Relaxed structures: Im-3m Na(100) on Pm-3m ScPd3(100)

9 cells of Na(100) on 10 of ScPd3(100), with [010] along [013]; the film is strained by −0.1% and −0.1% in the plane and +0.7% along its normal. The learned potential PET-MAD placed the film on the substrate, for up to three pairs of terminations. DFT then relaxed up to 6 Å on each side of the interface, with the rest of the substrate held and the rest of the film rigid, and the same atoms of each slab alone.

The interface (Na54Pd90Sc30), relaxed in r2SCAN+rVV10:
174
Lattice="3.9657 11.8972 0 -11.8972 3.9657 0 0 0 34.56" pbc="T T F"
Sc 0 0 6.538
Pd -1.988 1.98 6.542
Sc -7.931 3.966 6.538
Sc -3.965 3.966 6.538
Sc 0 3.966 6.538
Pd -9.92 5.946 6.542
Pd -5.954 5.946 6.542
Pd -1.988 5.946 6.542
Pd 1.978 5.946 6.542
Sc -7.931 7.931 6.538
Sc -3.965 7.931 6.538
Sc 0 7.931 6.538
Pd -5.954 9.912 6.542
Pd -1.988 9.912 6.542
Pd 1.978 9.912 6.542
Sc -7.931 11.897 6.538
Sc -3.965 11.897 6.538
Sc 0 11.897 6.538
Pd -5.954 13.878 6.542
Pd -1.988 13.878 6.542
Pd -3.967 1.981 8.459
Pd -0.001 1.981 8.459
Pd -9.915 3.965 8.459
Pd -5.949 3.965 8.459
Pd -1.983 3.965 8.459
Pd -7.933 5.946 8.459
Pd -3.967 5.946 8.459
Pd -0.001 5.946 8.459
Pd -9.915 7.931 8.459
Pd -5.949 7.931 8.459
Pd -1.983 7.931 8.459
Pd 1.982 7.931 8.459
Pd -7.933 9.912 8.459
Pd -3.967 9.912 8.459
Pd -0.001 9.912 8.459
Pd -5.949 11.897 8.459
Pd -1.983 11.897 8.459
Pd 1.983 11.897 8.459
Pd -7.933 13.878 8.459
Pd -3.967 13.878 8.459
Pd -5.949 1.984 10.451
Pd -1.984 1.984 10.451
Sc -7.931 3.964 10.473
Sc -3.966 3.964 10.473
Sc 0 3.964 10.473
Pd -9.915 5.95 10.451
Pd -5.949 5.95 10.451
Pd -1.984 5.95 10.451
Pd 1.982 5.95 10.451
Sc -7.931 7.93 10.473
Sc -3.966 7.93 10.473
Sc 0 7.93 10.473
Pd -5.949 9.915 10.451
Pd -1.984 9.915 10.451
Pd 1.982 9.915 10.451
Sc -7.932 11.895 10.473
Sc -3.966 11.895 10.473
Sc 0 11.895 10.473
Sc 3.966 11.895 10.473
Pd -5.949 13.881 10.451
Pd -3.958 1.98 12.416
Pd 0.008 1.989 12.434
Pd -9.919 3.972 12.428
Pd -5.948 3.973 12.415
Pd -1.971 3.972 12.425
Pd -7.94 5.96 12.427
Pd -3.961 5.952 12.427
Pd 0.01 5.951 12.447
Pd -9.917 7.939 12.449
Pd -5.956 7.937 12.433
Pd -1.975 7.925 12.432
Pd 1.985 7.923 12.449
Pd -7.941 9.911 12.448
Pd -3.971 9.91 12.426
Pd 0.008 9.903 12.427
Pd -5.961 11.89 12.425
Pd -1.984 11.891 12.415
Pd 1.988 11.892 12.428
Pd -7.939 13.874 12.433
Pd -3.973 13.882 12.417
Sc 0 0 14.381
Pd -5.947 1.984 14.363
Pd -1.968 1.986 14.392
Sc -7.929 3.987 14.367
Sc -3.946 3.962 14.362
Sc 0 3.97 14.424
Pd -1.97 5.944 14.425
Pd -9.909 5.959 14.435
Pd -5.956 5.957 14.393
Sc -7.938 7.929 14.426
Sc -3.965 7.932 14.374
Sc 0.005 7.932 14.425
Pd -5.96 9.919 14.426
Pd -1.977 9.905 14.391
Pd 1.979 9.905 14.432
Sc -7.931 11.892 14.423
Sc -3.985 11.899 14.362
Sc -0.001 11.876 14.366
Pd -5.964 13.876 14.391
Pd 1.982 5.948 14.476
Pd -3.968 1.926 16.265
Pd -9.906 3.958 16.323
Pd -5.886 3.958 16.28
Pd -3.967 5.935 16.305
Pd -5.93 7.91 16.347
Pd -3.96 9.926 16.314
Pd -2.041 11.904 16.274
Pd 1.975 11.902 16.323
Pd -3.962 13.938 16.261
Pd -0.026 1.968 16.36
Pd -2.002 3.934 16.375
Pd -7.894 5.926 16.385
Pd -0.041 5.966 16.405
Pd -9.935 7.901 16.406
Pd -2.002 7.958 16.35
Pd 2.003 7.964 16.401
Pd -7.895 9.894 16.404
Pd -0.035 9.935 16.379
Pd -5.927 11.928 16.371
Pd -7.905 13.896 16.36
Na -4.026 3.563 18.418
Na -7.571 3.83 18.406
Na 1.97 5.957 18.423
Na -0.352 12.006 18.394
Na -3.891 12.288 18.396
Na -10.039 5.737 18.494
Na -2.282 6.137 18.517
Na -5.672 9.73 18.521
Na 2.129 10.126 18.511
Na -0.197 4.022 18.604
Na -7.972 7.792 18.586
Na 0.038 8.084 18.573
Na -7.735 11.835 18.579
Na -5.447 6.263 18.713
Na -1.516 1.343 18.815
Na -2.52 9.565 18.778
Na -6.382 14.492 18.812
Na -1.942 13.83 20.651
Na -2.905 3.383 21.689
Na -7.349 4.871 21.682
Na -5.774 8.466 21.742
Na -9.746 9.796 21.734
Na -0.364 10.872 21.673
Na -4.844 12.269 21.677
Na -11.124 5.848 21.754
Na -1.821 7.176 21.757
Na -8.5 13.773 21.761
Na -0.533 4.527 23.892
Na -4.499 5.849 23.892
Na -8.464 7.171 23.892
Na 0.789 8.493 23.892
Na -3.177 9.815 23.892
Na -7.143 11.136 23.892
Na 2.111 12.458 23.892
Na -1.855 13.78 23.892
Na -5.821 15.102 23.892
Na -3.185 3.195 25.982
Na -7.151 4.516 25.982
Na -11.117 5.838 25.982
Na -1.863 7.16 25.982
Na -5.829 8.482 25.982
Na -9.795 9.804 25.982
Na -0.541 11.126 25.982
Na -4.507 12.448 25.982
Na -8.473 13.77 25.982
Na -0.539 4.52 28.101
Na -4.505 5.842 28.101
Na -8.471 7.164 28.101
Na 0.783 8.485 28.101
Na -3.183 9.807 28.101
Na -7.149 11.129 28.101
Na 2.105 12.451 28.101
Na -1.861 13.773 28.101
Na -5.827 15.095 28.101

The strained slab of Im-3m Na(100) alone (Na54), relaxed in r2SCAN+rVV10:
54
Lattice="3.9657 11.8972 0 -11.8972 3.9657 0 0 0 24" pbc="T T F"
Na -3.173 3.206 6.74
Na -7.143 4.534 6.727
Na -11.095 5.841 6.734
Na -5.816 8.492 6.739
Na -9.778 9.804 6.737
Na -0.517 11.128 6.731
Na -4.483 12.461 6.73
Na -8.441 13.766 6.742
Na -1.848 7.163 6.752
Na -0.526 4.52 8.894
Na -4.501 5.844 8.897
Na -8.461 7.157 8.903
Na 0.795 8.483 8.893
Na -3.171 9.816 8.892
Na -7.134 11.133 8.905
Na 2.114 12.457 8.886
Na -1.856 13.774 8.894
Na -5.809 15.098 8.905
Na -3.178 3.198 10.966
Na -7.133 4.521 10.98
Na -11.113 5.841 10.97
Na -1.854 7.164 10.967
Na -5.816 8.486 10.968
Na -9.788 9.805 10.972
Na -0.527 11.129 10.965
Na -4.491 12.45 10.98
Na -8.465 13.777 10.966
Na -0.531 4.524 13.063
Na -4.497 5.846 13.063
Na -8.463 7.167 13.063
Na 0.791 8.489 13.063
Na -3.175 9.811 13.063
Na -7.141 11.133 13.063
Na 2.113 12.455 13.063
Na -1.853 13.777 13.063
Na -5.819 15.099 13.063
Na -3.183 3.191 15.153
Na -7.149 4.513 15.153
Na -11.115 5.835 15.153
Na -1.861 7.157 15.153
Na -5.827 8.479 15.153
Na -9.793 9.801 15.153
Na -0.54 11.123 15.153
Na -4.505 12.445 15.153
Na -8.471 13.767 15.153
Na -0.537 4.516 17.273
Na -4.503 5.838 17.273
Na -8.469 7.16 17.273
Na 0.784 8.482 17.273
Na -3.181 9.804 17.273
Na -7.147 11.126 17.273
Na 2.106 12.448 17.273
Na -1.859 13.77 17.273
Na -5.825 15.092 17.273

The interface (Na54Pd90Sc30), relaxed in r2SCAN+rVV10:
174
Lattice="3.9657 11.8972 0 -11.8972 3.9657 0 0 0 35.84" pbc="T T F"
Pd -3.967 1.983 6.69
Pd -0.001 1.983 6.69
Pd -9.917 3.967 6.689
Pd -5.951 3.967 6.689
Pd -1.985 3.967 6.689
Pd -7.933 5.949 6.69
Pd -3.967 5.949 6.69
Pd -0.001 5.949 6.69
Pd -9.917 7.932 6.689
Pd -5.951 7.932 6.689
Pd -1.985 7.932 6.689
Pd 1.981 7.932 6.689
Pd -7.933 9.915 6.69
Pd -3.967 9.915 6.69
Pd -0.001 9.915 6.69
Pd -5.951 11.898 6.689
Pd -1.985 11.898 6.689
Pd 1.981 11.898 6.689
Pd -7.933 13.88 6.69
Pd -3.967 13.88 6.69
Sc 0 0.001 8.546
Sc -7.931 3.967 8.546
Sc -3.965 3.967 8.546
Sc 0 3.967 8.546
Sc -7.931 7.932 8.546
Sc -3.965 7.932 8.546
Sc 0 7.932 8.546
Sc -7.931 11.898 8.546
Sc -3.965 11.898 8.546
Sc 0 11.898 8.546
Pd -5.95 1.985 8.619
Pd -1.984 1.985 8.619
Pd -9.915 5.95 8.619
Pd -5.95 5.95 8.619
Pd -1.984 5.95 8.619
Pd 1.982 5.95 8.619
Pd -5.95 9.916 8.619
Pd -1.984 9.916 8.619
Pd 1.982 9.916 8.619
Pd -5.95 13.882 8.619
Pd -3.966 1.983 10.579
Pd 0 1.983 10.579
Pd -9.916 3.966 10.578
Pd -5.95 3.966 10.578
Pd -1.984 3.966 10.578
Pd -7.932 5.949 10.579
Pd -3.966 5.949 10.579
Pd 0 5.949 10.579
Pd -9.916 7.932 10.578
Pd -5.95 7.932 10.578
Pd -1.984 7.932 10.578
Pd 1.982 7.932 10.578
Pd -7.932 9.915 10.579
Pd -3.966 9.915 10.579
Pd 0 9.915 10.579
Pd -5.95 11.897 10.578
Pd -1.984 11.897 10.578
Pd 1.982 11.897 10.578
Pd -7.932 13.88 10.579
Pd -3.966 13.88 10.579
Pd -5.945 1.991 12.548
Sc -11.895 3.966 12.499
Sc -7.933 3.974 12.493
Sc -3.96 3.97 12.495
Sc 0.002 3.967 12.503
Sc -7.936 7.931 12.504
Sc -3.973 7.928 12.496
Sc -0.001 7.924 12.495
Pd -1.988 9.905 12.549
Sc -7.937 11.896 12.499
Sc -3.976 11.895 12.488
Sc 0.008 11.898 12.488
Pd -1.972 1.985 12.555
Pd -1.983 5.94 12.556
Pd 1.979 5.943 12.565
Pd -9.913 5.955 12.564
Pd -5.95 5.959 12.557
Pd -5.962 9.912 12.556
Pd 1.989 9.915 12.555
Pd -5.958 13.879 12.553
Pd -3.94 1.975 14.527
Pd -9.899 3.972 14.543
Pd -5.94 3.986 14.521
Pd -1.994 7.911 14.524
Pd 1.964 7.925 14.545
Pd -3.993 9.92 14.528
Pd 0.012 9.92 14.514
Pd -5.965 11.885 14.549
Pd -1.984 11.895 14.49
Pd -7.933 13.88 14.541
Pd -3.981 13.875 14.509
Pd 0.011 1.975 14.557
Pd -1.981 3.955 14.555
Pd -3.967 5.949 14.55
Pd -0.011 5.936 14.56
Pd -7.923 5.962 14.559
Pd -9.915 7.932 14.57
Pd -5.952 7.942 14.558
Pd -7.946 9.922 14.56
Pd 1.994 11.909 14.551
Sc -3.971 3.93 16.334
Sc 0.003 3.911 16.335
Sc -11.844 3.964 16.343
Sc -7.883 3.951 16.322
Sc -0.054 7.944 16.327
Sc -7.935 7.986 16.339
Sc -3.961 7.966 16.342
Sc -7.988 11.899 16.345
Sc -3.956 11.906 16.341
Pd -1.985 9.929 16.429
Sc -0.018 11.894 16.352
Pd -1.984 13.863 16.422
Pd 1.969 9.944 16.534
Pd -5.939 13.851 16.534
Pd -1.975 1.957 16.632
Pd -9.851 5.915 16.626
Pd -2.016 5.92 16.596
Pd -5.92 5.974 16.594
Pd 1.915 5.981 16.627
Pd -5.955 9.941 16.633
Na -0.231 5.727 18.955
Na -3.991 5.929 19.003
Na -7.723 6.138 18.951
Na 2.103 11.848 18.962
Na -6.073 11.939 18.968
Na -9.587 3.279 19.09
Na 1.637 8.613 19.086
Na -2.347 10.217 19.102
Na -1.729 13.762 19.113
Na -11.029 6.265 19.367
Na -8.825 9.59 19.369
Na -2.471 3.097 19.507
Na -5.492 8.774 19.504
Na -1.581 7.599 21.055
Na -6.406 4.414 21.217
Na -7.953 13.883 21.291
Na -0.033 11.074 21.44
Na -3.973 12.774 21.478
Na -1.21 1.032 22.649
Na 0.035 4.578 22.554
Na -8.047 7.378 22.561
Na -6.757 10.888 22.645
Na -9.389 3.744 22.805
Na 1.378 8.185 22.798
Na -3.936 5.969 22.868
Na -4.986 2.042 22.969
Na -2.964 9.88 22.972
Na -2.663 3.322 24.987
Na -6.629 4.644 24.987
Na -10.594 5.966 24.987
Na -1.341 7.288 24.987
Na -5.307 8.61 24.987
Na -9.272 9.932 24.987
Na -0.019 11.254 24.987
Na -3.985 12.576 24.987
Na -7.951 13.898 24.987
Na -1.349 0.668 27.077
Na -5.315 1.99 27.077
Na -9.281 3.312 27.077
Na -0.027 4.634 27.077
Na -3.993 5.956 27.077
Na -7.959 7.278 27.077
Na 1.294 8.599 27.077
Na -2.671 9.921 27.077
Na -6.637 11.243 27.077
Na -2.669 3.315 29.196
Na -6.635 4.637 29.196
Na -10.601 5.959 29.196
Na -1.347 7.281 29.196
Na -5.313 8.603 29.196
Na -9.279 9.925 29.196
Na -0.025 11.247 29.196
Na -3.991 12.569 29.196
Na -7.957 13.89 29.196
